Relaxed structures: Hf2Rh6C

Films of Hf2Rh6C with (111) faces were cut to different thicknesses. Each has the bulk's composition, and bare surfaces. Indices refer to the conventional cell of the ordered crystal (Fm-3m). The in-plane lattice was held at the bulk's, and all atoms relaxed.

The (111) surface of Hf2Rh6C (Fm-3m), 4.6 Å film, relaxed in r2SCAN:
9
Lattice="5.6372 0 0 -2.8186 4.882 0 0 0 15.3255" pbc="T T F"
Hf 0 0 6.587
Rh 2.819 0.067 6.555
Rh 1.467 2.408 6.555
Rh 4.17 2.408 6.555
C 0 3.255 7.663
Hf 2.819 1.627 8.738
Rh 0 1.561 8.771
Rh -1.467 4.102 8.771
Rh 1.467 4.102 8.771

The (111) surface of Hf2Rh6C (Fm-3m), 4.6 Å film, relaxed in PBEsol:
9
Lattice="5.6071 0 0 -2.8035 4.8559 0 0 0 15.3255" pbc="T T F"
Hf 0 0 6.571
Rh 2.804 0.071 6.566
Rh 1.464 2.392 6.566
Rh 4.143 2.392 6.566
C 0 3.237 7.663
Rh 0 1.547 8.76
Hf 2.804 1.619 8.755
Rh -1.464 4.082 8.76
Rh 1.464 4.082 8.76

The (111) surface of Hf2Rh6C (Fm-3m), 9.2 Å film, relaxed in r2SCAN:
18
Lattice="5.6372 0 0 -2.8186 4.882 0 0 0 19.9037" pbc="T T F"
Hf 0 0 6.567
Rh 2.819 0.063 6.556
Rh 1.464 2.41 6.556
Rh 4.174 2.41 6.556
C 0 3.255 7.585
Rh 0 1.597 8.83
Hf 2.819 1.627 8.755
Rh -1.435 4.083 8.83
Rh 1.435 4.083 8.83
Rh 1.383 0.799 11.074
Rh 4.254 0.799 11.074
Hf 0 3.255 11.148
Rh 2.819 3.284 11.074
C 2.819 1.627 12.319
Hf 0 0 13.337
Rh -1.355 2.472 13.348
Rh 1.355 2.472 13.348
Rh 0 4.819 13.348

The (111) surface of Hf2Rh6C (Fm-3m), 9.2 Å film, relaxed in PBEsol:
18
Lattice="5.6071 0 0 -2.8035 4.8559 0 0 0 19.9037" pbc="T T F"
Hf 0 0 6.572
Rh 2.804 0.064 6.573
Rh 1.457 2.396 6.573
Rh 4.15 2.396 6.573
C 0 3.237 7.606
Rh 0 1.586 8.835
Hf 2.804 1.619 8.768
Rh -1.43 4.063 8.835
Rh 1.43 4.063 8.835
Rh 1.373 0.793 11.069
Rh 4.234 0.793 11.069
Hf 0 3.237 11.135
Rh 2.804 3.27 11.069
C 2.804 1.619 12.297
Hf 0 0 13.332
Rh -1.346 2.46 13.331
Rh 1.346 2.46 13.331
Rh 0 4.792 13.331

The (111) surface of Hf2Rh6C (Fm-3m), 13.7 Å film, relaxed in r2SCAN:
27
Lattice="5.6372 0 0 -2.8186 4.882 0 0 0 24.4819" pbc="T T F"
Rh 2.819 0.063 6.544
Rh 1.464 2.409 6.544
Rh 4.173 2.409 6.544
Hf 0 0 6.558
C 0 3.255 7.573
Hf 2.819 1.627 8.743
Rh 0 1.599 8.827
Rh -1.434 4.083 8.827
Rh 1.434 4.083 8.827
Rh 1.387 0.801 11.08
Rh 4.25 0.801 11.08
Hf 0 3.255 11.098
Rh 2.819 3.28 11.08
C 2.819 1.627 12.241
Hf 0 0 13.383
Rh -1.387 2.454 13.402
Rh 1.387 2.454 13.402
Rh 0 4.856 13.402
Hf 2.819 1.627 15.739
Rh 0 1.656 15.655
Rh -1.385 4.054 15.655
Rh 1.385 4.054 15.655
C 0 0 16.909
Rh 1.464 0.845 17.938
Rh 4.173 0.845 17.938
Rh 2.819 3.192 17.938
Hf 0 3.255 17.924

The (111) surface of Hf2Rh6C (Fm-3m), 13.7 Å film, relaxed in PBEsol:
27
Lattice="5.6071 0 0 -2.8035 4.8559 0 0 0 24.4819" pbc="T T F"
Hf 0 0 6.574
Rh 2.804 0.064 6.573
Rh 1.457 2.396 6.573
Rh 4.15 2.396 6.573
C 0 3.237 7.606
Rh 0 1.587 8.844
Hf 2.804 1.619 8.768
Rh -1.429 4.062 8.844
Rh 1.429 4.062 8.844
Rh 1.378 0.795 11.084
Rh 4.229 0.795 11.084
Hf 0 3.237 11.102
Rh 2.804 3.265 11.084
C 2.804 1.619 12.241
Hf 0 0 13.38
Rh -1.378 2.442 13.398
Rh 1.378 2.442 13.398
Rh 0 4.828 13.398
Rh 0 1.65 15.638
Rh -1.374 4.031 15.638
Rh 1.374 4.031 15.638
Hf 2.804 1.619 15.714
C 0 0 16.876
Rh 1.457 0.841 17.909
Rh 4.15 0.841 17.909
Hf 0 3.237 17.908
Rh 2.804 3.173 17.909

The (111) surface of Hf2Rh6C (Fm-3m), 18.3 Å film, relaxed in r2SCAN:
36
Lattice="5.6372 0 0 -2.8186 4.882 0 0 0 29.0601" pbc="T T F"
Hf 0 0 6.547
Rh 2.819 0.063 6.531
Rh 1.464 2.409 6.531
Rh 4.173 2.409 6.531
C 0 3.255 7.559
Hf 2.819 1.627 8.733
Rh 0 1.599 8.814
Rh -1.434 4.082 8.814
Rh 1.434 4.082 8.814
Rh 1.388 0.801 11.068
Rh 4.249 0.801 11.068
Hf 0 3.255 11.084
Rh 2.819 3.279 11.068
C 2.819 1.627 12.232
Hf 0 0 13.377
Rh -1.387 2.454 13.398
Rh 1.387 2.454 13.398
Rh 0 4.856 13.398
Hf 2.819 1.627 15.684
Rh 0 1.653 15.662
Rh -1.387 4.055 15.662
Rh 1.387 4.055 15.662
C 0 0 16.828
Rh 1.43 0.826 17.992
Rh 4.207 0.826 17.992
Rh 2.819 3.23 17.992
Hf 0 3.255 17.976
Rh 2.819 0.028 20.246
Rh 1.434 2.427 20.246
Rh 4.203 2.427 20.246
Hf 0 0 20.327
C 0 3.255 21.501
Rh 0 1.564 22.529
Hf 2.819 1.627 22.513
Rh -1.464 4.1 22.529
Rh 1.464 4.1 22.529

The (111) surface of Hf2Rh6C (Fm-3m), 18.3 Å film, relaxed in PBEsol:
36
Lattice="5.6071 0 0 -2.8035 4.8559 0 0 0 29.0601" pbc="T T F"
Hf 0 0 6.575
Rh 2.804 0.064 6.572
Rh 1.457 2.396 6.572
Rh 4.15 2.396 6.572
C 0 3.237 7.605
Rh 0 1.587 8.843
Hf 2.804 1.619 8.77
Rh -1.429 4.062 8.843
Rh 1.429 4.062 8.843
Rh 1.379 0.796 11.085
Rh 4.228 0.796 11.085
Hf 0 3.237 11.1
Rh 2.804 3.264 11.085
C 2.804 1.619 12.244
Hf 0 0 13.383
Rh -1.378 2.442 13.405
Rh 1.378 2.442 13.405
Rh 0 4.828 13.405
Rh 0 1.646 15.655
Hf 2.804 1.619 15.677
Rh -1.378 4.033 15.655
Rh 1.378 4.033 15.655
C 0 0 16.816
Rh 1.425 0.822 17.976
Rh 4.182 0.822 17.976
Hf 0 3.237 17.96
Rh 2.804 3.211 17.976
Rh 2.804 0.032 20.217
Rh 1.429 2.412 20.217
Rh 4.178 2.412 20.217
Hf 0 0 20.29
C 0 3.237 21.455
Rh 0 1.554 22.488
Hf 2.804 1.619 22.485
Rh -1.457 4.079 22.488
Rh 1.457 4.079 22.488
